Relaxed structures: Pnma Bi2S3(100) on Pnma GdGaO3(001)

2 cells of Bi2S3(100) on 2 of GdGaO3(001), with [010] along [010]; the film is strained by −0.4% and −4.9% in the plane and +2.6% along its normal. The learned potential PET-MAD placed the film on the substrate, for up to three pairs of terminations. DFT then relaxed up to 6 Å on each side of the interface, with the rest of the substrate held and the rest of the film rigid, and the same atoms of each slab alone.

The strained slab of Pnma Bi2S3(100) alone (32 Bi and 48 S atoms), relaxed in r2SCAN+rVV10:
80
Lattice="0 7.5784 0 -11.0569 0 0 0 0 35.84" pbc="T T F"
S -10 3.784 6.519
S -9.999 7.573 6.519
Bi -0.607 1.889 7.345
Bi -0.606 5.678 7.346
S -6.996 1.89 7.46
S -6.996 5.679 7.46
Bi -8.283 3.784 8.704
S -2.556 3.783 8.651
Bi -8.283 7.573 8.704
S -2.556 7.573 8.651
Bi -4.638 1.888 9.444
Bi -4.637 5.678 9.445
S -10.665 1.889 9.687
S -10.665 5.678 9.687
S -6.105 3.783 10.635
S -6.105 7.572 10.635
Bi -1.384 3.784 11.026
Bi -1.384 7.573 11.026
S -3.246 1.889 11.699
S -3.246 5.678 11.7
S -8.819 3.777 12.488
S -8.819 7.567 12.488
Bi -6.997 1.884 13.122
Bi -6.997 5.673 13.122
S -0.569 1.892 13.527
S -0.569 5.682 13.527
S -5.214 -0.001 14.476
S -5.214 3.788 14.476
Bi -10.248 0.002 14.792
Bi -10.248 3.791 14.792
Bi -3.054 1.893 15.207
Bi -3.054 5.682 15.207
S -8.088 1.892 15.527
S -8.088 5.681 15.527
S -1.671 0 16.473
S -1.671 3.789 16.473
Bi -6.307 0.01 16.883
Bi -6.307 3.8 16.883
S -4.477 1.903 17.511
S -4.477 5.692 17.511
S -10.006 0.011 18.332
S -10.006 3.801 18.332
Bi -0.775 1.906 18.962
Bi -0.775 5.695 18.962
S -7.195 1.888 19.366
S -7.195 5.677 19.366
S -2.562 3.785 20.316
S -2.562 7.575 20.316
Bi -8.575 3.784 20.631
Bi -8.575 7.573 20.631
Bi -4.722 1.893 21.049
Bi -4.722 5.683 21.049
S -10.736 1.889 21.367
S -10.736 5.678 21.367
S -6.098 3.785 22.314
S -6.098 7.575 22.314
Bi -1.466 3.775 22.719
Bi -1.466 7.564 22.719
S -3.293 1.882 23.351
S -3.293 5.671 23.351
S -8.769 3.781 24.143
S -8.769 7.57 24.143
Bi -6.914 1.888 24.817
Bi -6.914 5.677 24.817
S -0.582 1.885 25.208
S -0.582 5.674 25.208
S -5.136 3.779 26.151
S -5.136 7.568 26.151
Bi -10.178 3.781 26.406
Bi -10.178 7.57 26.406
Bi -2.772 1.888 27.137
Bi -2.772 5.677 27.137
S -8.095 1.884 27.189
S -8.095 5.673 27.189
S -1.483 3.781 28.38
S -1.483 7.57 28.38
Bi -6.163 3.783 28.487
Bi -6.163 7.572 28.487
S -4.503 1.887 29.322
S -4.503 5.676 29.322
